Relaxed structures: C2/m Ni3Sn4(100) on Cc Cu2SiSe3(010)

2 cells of Ni3Sn4(100) on 1 of Cu2SiSe3(010), with [011] along [100]; the film is strained by +3.8% and −3.7% in the plane and +0.2% along its normal. The learned potential PET-MAD placed the film on the substrate, for up to three pairs of terminations. DFT then relaxed up to 6 Å on each side of the interface, with the rest of the substrate held and the rest of the film rigid, and the same atoms of each slab alone.

The interface (16 Cu, 12 Ni, 24 Se, 8 Si and 16 Sn atoms), relaxed in r2SCAN+rVV10:
76
Lattice="6.6531 0 0 2.1079 6.3166 0 0 0 48" pbc="T T F"
Se 4.475 5.409 7.062
Se 6.721 2.44 7.22
Si 4.844 3.396 7.917
Cu 0.564 0.263 8.067
Se 3.399 2.298 9.214
Cu 5.365 6.154 9.161
Cu 1.105 3.074 9.307
Se 7.728 5.5 9.433
Cu 4.363 3.161 11.222
Se 6.661 2.242 11.33
Se 4.387 5.552 11.276
Si 2.21 6.156 11.25
Se 3.349 2.386 13.244
Si 1.179 3.006 13.245
Se 7.708 5.404 13.174
Cu 5.435 6.314 13.27
Se 6.693 2.358 15.083
Cu 2.163 6.3 15.118
Cu 4.435 3.141 15.233
Se 4.42 5.517 15.268
Cu 1.054 3.156 17.081
Se 7.73 5.544 17.107
Si 5.559 6.164 17.106
Se 3.327 2.246 17.177
Se 4.381 5.404 19.017
Se 6.676 2.386 19.086
Si 4.506 3.006 19.088
Cu 2.108 6.314 19.112
Se 3.366 2.358 20.926
Cu 5.489 6.3 20.96
Cu 1.109 3.141 21.076
Se 7.747 5.517 21.111
Cu 4.381 3.156 22.924
Si 2.233 6.164 22.949
Se 6.654 2.246 23.02
Se 4.403 5.544 22.95
Se 3.339 2.367 24.898
Si 1.173 3.002 24.948
Se 7.7 5.408 24.863
Cu 5.432 6.301 24.958
Cu 0.138 0.016 26.714
Se 6.73 2.398 26.83
Cu 4.486 3.206 26.772
Se 4.457 5.545 26.965
Cu 1.228 3.223 28.829
Se 7.832 5.673 28.832
Si 3.4 0.003 28.855
Se 3.543 2.398 28.874
Ni 2.112 1.295 30.297
Ni 6.327 4.701 30.287
Sn 6.496 2.249 30.954
Sn 4.044 5.272 31.122
Sn 3.326 2.312 32.205
Sn 7.656 5.543 32.202
Ni 1.162 0.818 32.733
Ni 5.562 3.957 32.732
Ni 5.416 1.474 33.4
Ni 3.084 4.59 33.447
Sn 7.606 3.052 34.044
Sn 5.313 6.194 34.075
Sn 0.178 0.107 35.179
Sn 4.57 3.252 35.18
Ni 4.496 0.813 36.015
Ni 2.224 3.972 36.015
Sn 2.191 1.548 36.887
Sn 6.572 4.706 36.887
Sn 5.702 1.679 38.063
Sn 3.429 4.838 38.063
Ni 3.593 0.16 38.553
Ni 1.32 3.318 38.553
Ni 1.151 0.797 39.211
Ni 5.532 3.956 39.211
Sn 3.4 2.422 40.069
Sn 7.78 5.58 40.069
Sn 7.042 2.648 40.968
Sn 4.77 5.807 40.968

The slab of Cc Cu2SiSe3(010) alone (16 Cu, 24 Se and 8 Si atoms), relaxed in r2SCAN+rVV10:
48
Lattice="6.6531 0 0 2.1079 6.3166 0 0 0 35.84" pbc="T T F"
Se 4.475 5.409 6.885
Se 6.721 2.44 7.043
Si 4.844 3.396 7.739
Cu 0.564 0.263 7.889
Se 3.399 2.298 9.037
Cu 5.365 6.154 8.983
Cu 1.105 3.074 9.129
Se 7.728 5.5 9.256
Cu 4.363 3.161 11.044
Se 4.387 5.552 11.099
Si 2.21 6.156 11.073
Se 6.661 2.242 11.152
Se 7.708 5.404 12.997
Se 3.349 2.386 13.066
Si 1.179 3.006 13.068
Cu 5.435 6.314 13.092
Se 6.693 2.358 14.905
Cu 2.163 6.3 14.94
Cu 4.435 3.141 15.056
Se 4.42 5.517 15.091
Cu 1.054 3.156 16.904
Se 7.73 5.544 16.93
Si 5.559 6.164 16.929
Se 3.327 2.246 16.999
Se 4.381 5.404 18.84
Se 6.676 2.386 18.909
Si 4.506 3.006 18.91
Cu 2.108 6.314 18.935
Se 3.366 2.358 20.748
Cu 5.489 6.3 20.783
Cu 1.109 3.141 20.899
Se 7.747 5.517 20.933
Cu 4.381 3.156 22.747
Se 6.654 2.246 22.842
Se 4.403 5.544 22.773
Si 2.233 6.164 22.771
Se 3.341 2.386 24.746
Se 7.719 5.402 24.692
Si 1.164 2.996 24.755
Cu 5.421 6.306 24.811
Se 6.684 2.347 26.584
Cu 2.173 6.25 26.721
Se 4.439 5.426 26.803
Cu 4.328 2.951 26.877
Si 3.798 0.285 28.031
Cu 1.583 3.453 27.984
Se 7.767 5.632 28.793
Se 3.392 2.276 28.959

The strained slab of C2/m Ni3Sn4(100) alone (12 Ni and 16 Sn atoms), relaxed in r2SCAN+rVV10:
28
Lattice="6.6531 0 0 2.1079 6.3166 0 0 0 24" pbc="T T F"
Ni 1.836 1.3 6.713
Ni 6.204 4.475 6.713
Sn 6.239 2.091 7.309
Sn 3.944 5.233 7.304
Sn 3.296 2.365 8.339
Sn 7.673 5.529 8.339
Ni 1.112 0.793 9.144
Ni 5.494 3.952 9.143
Ni 5.343 1.446 9.723
Ni 3.07 4.604 9.725
Sn 7.616 3.083 10.3
Sn 5.342 6.241 10.301
Sn 0.131 0.087 11.472
Sn 4.513 3.245 11.472
Ni 4.46 0.811 12.307
Ni 2.187 3.97 12.307
Sn 2.155 1.546 13.18
Sn 6.535 4.704 13.18
Sn 5.665 1.677 14.356
Sn 3.393 4.835 14.356
Ni 3.556 0.158 14.846
Ni 1.283 3.316 14.846
Ni 1.115 0.795 15.504
Ni 5.495 3.953 15.504
Sn 3.363 2.42 16.361
Sn 7.744 5.578 16.361
Sn 7.006 2.646 17.261
Sn 4.733 5.805 17.261

The interface (16 Cu, 12 Ni, 24 Se, 8 Si and 16 Sn atoms), relaxed in r2SCAN+rVV10:
76
Lattice="6.6531 0 0 2.1079 6.3166 0 0 0 48" pbc="T T F"
Se 4.475 5.409 7.212
Se 6.721 2.44 7.371
Si 4.844 3.396 8.067
Cu 0.564 0.263 8.217
Cu 5.365 6.154 9.311
Se 3.399 2.298 9.364
Cu 1.105 3.074 9.457
Se 7.728 5.5 9.583
Cu 4.363 3.161 11.372
Se 4.387 5.552 11.426
Si 2.21 6.156 11.4
Se 6.661 2.242 11.48
Se 7.708 5.404 13.324
Se 3.349 2.386 13.394
Si 1.179 3.006 13.395
Cu 5.435 6.314 13.42
Se 6.693 2.358 15.233
Cu 2.163 6.3 15.268
Cu 4.435 3.141 15.383
Se 4.42 5.517 15.418
Cu 1.054 3.156 17.232
Se 3.327 2.246 17.327
Se 7.73 5.544 17.258
Si 5.559 6.164 17.256
Se 6.676 2.386 19.237
Si 4.506 3.006 19.238
Se 4.381 5.404 19.167
Cu 2.108 6.314 19.262
Se 3.366 2.358 21.076
Cu 5.489 6.3 21.111
Cu 1.109 3.141 21.226
Se 7.747 5.517 21.261
Cu 4.381 3.156 23.075
Se 4.403 5.544 23.1
Si 2.233 6.164 23.099
Se 6.654 2.246 23.17
Se 3.341 2.304 24.994
Se 7.679 5.404 24.978
Si 1.201 3.006 25.086
Cu 5.32 6.225 25.237
Cu 0.255 0.039 26.697
Cu 4.574 3.283 26.724
Se 6.752 2.392 26.965
Se 4.46 5.525 27.336
Se 3.332 2.245 28.604
Se 7.657 5.502 28.59
Cu 7.622 3.017 29.335
Si 5.434 6.241 29.438
Sn 0.393 0.377 30.409
Sn 4.921 3.319 30.415
Ni 2.668 1.721 30.903
Ni 6.918 5.056 30.884
Ni 4.499 5.573 31.443
Ni 6.914 2.522 31.722
Sn 2.41 4.073 32.099
Sn 4.717 0.928 32.254
Sn 1.691 1.105 33.373
Sn 6.021 4.322 33.374
Ni 3.68 4.988 34.137
Ni 5.996 1.857 34.178
Sn 3.637 2.565 35.018
Sn 8.021 5.713 35.017
Sn 7.217 2.739 36.193
Sn 4.944 5.897 36.193
Ni 5.04 1.173 36.744
Ni 2.767 4.331 36.744
Ni 2.643 1.84 37.466
Ni 7.024 4.999 37.466
Sn 0.448 0.26 38.032
Sn 4.829 3.418 38.032
Sn 4.115 0.504 39.274
Sn 1.842 3.663 39.274
Ni 1.731 1.185 39.88
Ni 6.111 4.343 39.88
Sn 6.194 2.003 40.806
Sn 3.921 5.162 40.806

The strained slab of C2/m Ni3Sn4(100) alone (12 Ni and 16 Sn atoms), relaxed in r2SCAN+rVV10:
28
Lattice="6.6531 0 0 2.1079 6.3166 0 0 0 24" pbc="T T F"
Sn 0.632 0.405 6.789
Sn 5.007 3.559 6.793
Ni 2.7 1.895 7.568
Ni 7.074 5.051 7.568
Ni 6.985 2.586 8.192
Ni 4.711 5.745 8.193
Sn 4.841 1.037 8.534
Sn 2.564 4.199 8.533
Sn 1.695 1.171 9.878
Sn 6.075 4.329 9.879
Ni 6.008 1.883 10.667
Ni 3.735 5.043 10.667
Sn 3.678 2.604 11.481
Sn 8.058 5.762 11.481
Sn 7.258 2.784 12.674
Sn 4.985 5.942 12.674
Ni 5.081 1.218 13.225
Ni 2.808 4.376 13.225
Ni 2.684 1.886 13.947
Ni 7.065 5.044 13.947
Sn 0.489 0.305 14.514
Sn 4.87 3.464 14.514
Sn 4.156 0.55 15.755
Sn 1.883 3.708 15.755
Ni 1.772 1.23 16.36
Ni 6.152 4.389 16.36
Sn 6.235 2.049 17.287
Sn 3.962 5.207 17.287

The interface (16 Cu, 12 Ni, 24 Se, 8 Si and 16 Sn atoms), relaxed in r2SCAN+rVV10:
76
Lattice="6.6531 0 0 2.1079 6.3166 0 0 0 48" pbc="T T F"
Se 4.475 5.409 6.989
Se 6.721 2.44 7.148
Si 4.844 3.396 7.844
Cu 0.564 0.263 7.994
Se 3.399 2.298 9.142
Cu 5.365 6.154 9.088
Cu 1.105 3.074 9.235
Se 7.728 5.5 9.361
Cu 4.363 3.161 11.149
Se 4.387 5.552 11.204
Si 2.21 6.156 11.178
Se 6.661 2.242 11.257
Se 7.708 5.404 13.102
Se 3.349 2.386 13.171
Si 1.179 3.006 13.172
Cu 5.435 6.314 13.197
Se 6.693 2.358 15.01
Cu 2.163 6.3 15.045
Cu 4.435 3.141 15.161
Se 4.42 5.517 15.196
Cu 1.054 3.156 17.009
Se 7.73 5.544 17.035
Si 5.559 6.164 17.034
Se 3.327 2.246 17.104
Se 4.381 5.404 18.945
Se 6.676 2.386 19.014
Si 4.506 3.006 19.015
Cu 2.108 6.314 19.04
Se 3.366 2.358 20.853
Cu 5.489 6.3 20.888
Cu 1.109 3.141 21.004
Se 7.747 5.517 21.038
Se 6.654 2.246 22.947
Cu 4.381 3.156 22.852
Se 4.403 5.544 22.878
Si 2.233 6.164 22.876
Cu 3.399 0.043 24.797
Se 7.739 5.418 24.824
Se 3.354 2.418 24.877
Si 1.175 3.009 24.855
Se 6.635 2.344 26.664
Se 4.489 5.54 26.758
Cu 4.356 3.168 26.931
Cu 2.209 6.256 26.861
Cu 1.251 3.199 28.451
Si 5.492 6.26 28.652
Se 3.413 2.285 28.939
Se 7.733 5.561 28.887
Sn 6.534 2.218 30.448
Sn 4.202 5.319 30.64
Ni 8.5 6.092 31.138
Ni 4.174 2.847 31.163
Sn 4.088 0.443 32.149
Sn 1.83 3.624 32.112
Sn 0.947 0.607 33.222
Sn 5.352 3.735 33.232
Ni 3.165 2.197 33.808
Ni 7.56 5.336 33.814
Ni 7.412 2.844 34.574
Ni 5.154 6.016 34.568
Sn 5.245 1.282 35.114
Sn 2.995 4.457 35.085
Sn 2.185 1.474 36.301
Sn 6.566 4.633 36.301
Ni 6.511 2.198 37.102
Ni 4.239 5.356 37.102
Sn 4.185 2.922 37.921
Sn 8.566 6.08 37.921
Sn 7.64 3.016 39.263
Sn 5.368 6.174 39.263
Ni 5.515 1.482 39.59
Ni 3.242 4.64 39.59
Ni 3.149 2.175 40.209
Ni 7.53 5.333 40.209
Sn 0.834 0.503 41.074
Sn 5.215 3.662 41.074

The strained slab of C2/m Ni3Sn4(100) alone (12 Ni and 16 Sn atoms), relaxed in r2SCAN+rVV10:
28
Lattice="6.6531 0 0 2.1079 6.3166 0 0 0 24" pbc="T T F"
Sn 6.342 2.072 6.711
Sn 4.068 5.229 6.709
Ni 4.128 2.874 7.623
Ni 8.507 6.033 7.623
Sn 3.982 0.373 8.25
Sn 1.712 3.533 8.251
Sn 1.003 0.624 9.507
Sn 5.383 3.782 9.508
Ni 3.171 2.186 9.993
Ni 7.551 5.345 9.993
Ni 7.456 2.878 10.81
Ni 5.183 6.036 10.81
Sn 5.255 1.29 11.308
Sn 2.982 4.449 11.308
Sn 2.191 1.479 12.517
Sn 6.572 4.638 12.517
Ni 6.517 2.203 13.318
Ni 4.245 5.361 13.318
Sn 4.191 2.927 14.138
Sn 8.572 6.085 14.138
Sn 7.646 3.021 15.48
Sn 5.373 6.179 15.48
Ni 5.521 1.487 15.806
Ni 3.248 4.645 15.806
Ni 3.155 2.18 16.425
Ni 7.536 5.338 16.425
Sn 0.84 0.508 17.29
Sn 5.221 3.667 17.29
